Relaxed structures from a DFT study of the reaction Si2H6(g) → SiH3* + SiH3* (dissociative adsorption) at two neighbouring rebonded atoms at a step's foot (bare Ge and bare Ge) on otherwise H-covered Si(001)-2×1 with rebonded SB steps

They can include metastable forms and reference structures, such as a clean host or a free molecule. Learned potentials proposed many of the starting structures, and made any amorphous part.

A slab (Ge2H96Si204), relaxed in r2SCAN+rVV10 with the first 128 atoms held:
302
Lattice="15.3748 0 0 0 30.7495 0 0 0 25" pbc="T T F"
H 1.922 0.789 6
H 5.766 0.789 6
H 9.609 0.789 6
H 13.453 0.789 6
H 1.922 3.055 6
H 5.766 3.055 6
H 9.609 3.055 6
H 13.453 3.055 6
H 1.922 4.633 6
H 5.766 4.633 6
H 9.609 4.633 6
H 13.453 4.633 6
H 1.922 6.899 6
H 5.766 6.899 6
H 9.609 6.899 6
H 13.453 6.899 6
H 1.922 8.476 6
H 5.766 8.476 6
H 9.609 8.476 6
H 13.453 8.476 6
H 1.922 10.742 6
H 5.766 10.742 6
H 9.609 10.742 6
H 13.453 10.742 6
H 1.922 12.32 6
H 5.766 12.32 6
H 9.609 12.32 6
H 13.453 12.32 6
H 1.922 14.586 6
H 5.766 14.586 6
H 9.609 14.586 6
H 13.453 14.586 6
H 1.922 16.164 6
H 5.766 16.164 6
H 9.609 16.164 6
H 13.453 16.164 6
H 1.922 18.43 6
H 5.766 18.43 6
H 9.609 18.43 6
H 13.453 18.43 6
H 1.922 20.007 6
H 5.766 20.007 6
H 9.609 20.007 6
H 13.453 20.007 6
H 1.922 22.273 6
H 5.766 22.273 6
H 9.609 22.273 6
H 13.453 22.273 6
H 1.922 23.851 6
H 5.766 23.851 6
H 9.609 23.851 6
H 13.453 23.851 6
H 1.922 26.117 6
H 5.766 26.117 6
H 9.609 26.117 6
H 13.453 26.117 6
H 1.922 27.695 6
H 5.766 27.695 6
H 9.609 27.695 6
H 13.453 27.695 6
H 1.922 29.961 6
H 5.766 29.961 6
H 9.609 29.961 6
H 13.453 29.961 6
Si 1.922 1.922 6.968
Si 5.766 1.922 6.968
Si 9.609 1.922 6.968
Si 13.453 1.922 6.968
Si 1.922 5.766 6.968
Si 5.766 5.766 6.968
Si 9.609 5.766 6.968
Si 13.453 5.766 6.968
Si 1.922 9.609 6.968
Si 5.766 9.609 6.968
Si 9.609 9.609 6.968
Si 13.453 9.609 6.968
Si 1.922 13.453 6.968
Si 5.766 13.453 6.968
Si 9.609 13.453 6.968
Si 13.453 13.453 6.968
Si 1.922 17.297 6.968
Si 5.766 17.297 6.968
Si 9.609 17.297 6.968
Si 13.453 17.297 6.968
Si 1.922 21.14 6.968
Si 5.766 21.14 6.968
Si 9.609 21.14 6.968
Si 13.453 21.14 6.968
Si 1.922 24.984 6.968
Si 5.766 24.984 6.968
Si 9.609 24.984 6.968
Si 13.453 24.984 6.968
Si 1.922 28.828 6.968
Si 5.766 28.828 6.968
Si 9.609 28.828 6.968
Si 13.453 28.828 6.968
Si 0 1.922 8.327
Si 3.844 1.922 8.327
Si 7.687 1.922 8.327
Si 11.531 1.922 8.327
Si 0 5.766 8.327
Si 3.844 5.766 8.327
Si 7.687 5.766 8.327
Si 11.531 5.766 8.327
Si 0 9.609 8.327
Si 3.844 9.609 8.327
Si 7.687 9.609 8.327
Si 11.531 9.609 8.327
Si 0 13.453 8.327
Si 3.844 13.453 8.327
Si 7.687 13.453 8.327
Si 11.531 13.453 8.327
Si 0 17.297 8.327
Si 3.844 17.297 8.327
Si 7.687 17.297 8.327
Si 11.531 17.297 8.327
Si 0 21.14 8.327
Si 3.844 21.14 8.327
Si 7.687 21.14 8.327
Si 11.531 21.14 8.327
Si 0 24.984 8.327
Si 3.844 24.984 8.327
Si 7.687 24.984 8.327
Si 11.531 24.984 8.327
Si 0 28.828 8.327
Si 3.844 28.828 8.327
Si 7.687 28.828 8.327
Si 11.531 28.828 8.327
Si 0.001 3.843 9.63
Si 3.844 3.843 9.63
Si 7.688 3.843 9.63
Si 11.531 3.843 9.63
Si 3.865 11.528 9.615
Si 7.673 11.525 9.625
Si 11.545 11.525 9.625
Si 15.354 11.527 9.615
Si 3.863 26.911 9.615
Si 7.668 26.911 9.615
Si 11.551 26.911 9.615
Si 15.355 26.911 9.615
Si 3.867 15.382 9.667
Si 7.661 15.382 9.669
Si 11.558 15.382 9.669
Si 15.352 15.382 9.667
Si 3.876 19.219 9.71
Si 7.654 19.219 9.71
Si 11.565 19.219 9.71
Si 15.342 19.219 9.71
Si 3.868 23.057 9.668
Si 7.662 23.057 9.668
Si 11.556 23.057 9.668
Si 15.35 23.057 9.668
Si 0.002 7.714 9.789
Si 3.841 7.714 9.789
Si 7.682 7.715 9.792
Si 11.535 7.715 9.792
Si 3.845 30.718 9.793
Si 7.685 30.719 9.794
Si 11.534 30.719 9.794
Si 15.373 30.719 9.794
Si 1.922 3.842 10.944
Si 5.765 3.84 10.944
Si 9.61 3.841 10.945
Si 13.453 3.84 10.944
Si 1.922 11.498 10.865
Si 9.609 11.502 10.902
Si 1.922 26.94 10.869
Si 9.609 26.941 10.868
Si 5.77 11.58 10.964
Si 13.448 11.58 10.963
Si 1.922 15.381 10.953
Si 9.61 15.392 10.953
Si 1.922 19.219 11.006
Si 9.609 19.225 11.004
Si 1.922 23.056 10.953
Si 9.609 23.06 10.951
Si 5.765 26.857 10.957
Si 13.453 26.858 10.957
Si 5.763 15.433 11.071
Si 13.456 15.432 11.071
Si 5.765 23.011 11.072
Si 13.453 23.011 11.072
Si 9.608 7.74 11.228
Si 1.922 7.754 11.232
Si 5.758 7.765 11.236
Si 13.46 7.766 11.235
Si 5.765 19.222 11.173
Si 13.454 19.222 11.173
Si 1.922 30.678 11.233
Si 5.764 30.657 11.243
Si 9.61 30.678 11.232
Si 13.454 30.658 11.244
Si 1.922 13.393 12.159
Si 9.61 13.415 12.176
Si 1.922 25.043 12.161
Si 9.609 25.046 12.16
Si 5.759 13.478 12.339
Si 13.459 13.477 12.34
Si 1.922 17.269 12.304
Si 9.61 17.28 12.304
Si 1.922 21.168 12.304
Si 9.609 21.174 12.303
Si 5.765 24.968 12.338
Si 13.453 24.968 12.338
Si 1.922 2.008 12.428
Si 5.764 1.999 12.424
Si 9.611 2.005 12.427
Si 13.454 2 12.426
Si 1.922 5.675 12.429
Si 5.764 5.678 12.428
Si 9.609 5.67 12.435
Si 13.454 5.679 12.426
Si 1.922 9.846 12.518
Si 9.607 9.808 12.523
Si 5.727 9.855 12.542
Si 13.491 9.855 12.542
Si 1.922 28.588 12.525
Si 9.609 28.589 12.524
Si 5.764 17.277 12.556
Si 13.455 17.277 12.556
Si 5.765 21.168 12.555
Si 13.454 21.168 12.555
Si 5.765 28.558 12.558
Si 13.454 28.558 12.559
Si -0.001 2.635 13.642
Si 3.845 2.635 13.642
Si 7.685 2.628 13.638
Si 11.534 2.634 13.641
Si -0.001 5.046 13.642
Si 3.844 5.046 13.643
Si 7.684 5.037 13.642
Si 11.535 5.045 13.644
Si 0.066 13.131 13.569
Si 3.778 13.13 13.569
Si 7.745 13.201 13.57
Si 11.475 13.198 13.572
Si 0.063 25.304 13.567
Si 3.781 25.304 13.567
Si 7.75 25.308 13.566
Si 11.469 25.308 13.566
Si 0.035 10.629 13.73
Si 3.808 10.629 13.73
Si 0.024 27.802 13.736
Si 3.82 27.802 13.736
Si 7.711 27.805 13.735
Si 11.507 27.805 13.735
Ge 7.69 10.636 13.753
Ge 11.525 10.629 13.755
Si 0.116 17.181 13.805
Si 3.728 17.181 13.805
Si 7.802 17.205 13.804
Si 11.417 17.205 13.804
Si 0.116 21.257 13.804
Si 3.728 21.257 13.804
Si 7.803 21.269 13.802
Si 11.416 21.269 13.802
H 9.628 7.86 14.81
Si 0.712 15.067 14.901
Si 3.132 15.067 14.901
Si 8.399 15.11 14.915
Si 10.82 15.109 14.915
Si 0.712 23.37 14.901
Si 3.132 23.37 14.901
Si 8.399 23.379 14.901
Si 10.82 23.378 14.901
H 0 2.109 15.039
H 3.844 2.107 15.039
H 7.686 2.103 15.036
H 11.533 2.108 15.039
H 7.682 5.545 15.046
H -0.001 5.573 15.04
H 3.845 5.572 15.041
H 11.539 5.568 15.043
Si 0.715 19.219 14.981
Si 3.129 19.22 14.981
Si 8.402 19.238 14.982
Si 10.817 19.238 14.982
H 0.046 10.134 15.138
H 3.797 10.134 15.139
H 0.04 28.294 15.146
H 3.804 28.294 15.146
H 7.727 28.296 15.145
H 11.491 28.296 15.145
H 7.579 8.141 16.063
H 9.601 11.351 16.052
Si 9.062 8.167 16.151
H 0.227 15.067 16.314
H 3.617 15.067 16.314
H 7.906 15.105 16.325
H 11.312 15.106 16.325
H 0.227 23.37 16.314
H 3.617 23.37 16.314
H 7.914 23.376 16.314
H 11.305 23.376 16.314
H 0.221 19.22 16.391
H 3.623 19.22 16.391
H 7.907 19.234 16.391
H 11.312 19.234 16.391
Si 9.807 10.221 16.997
H 9.491 7.091 17.084
H 11.244 10.157 17.369
H 9.023 10.51 18.228
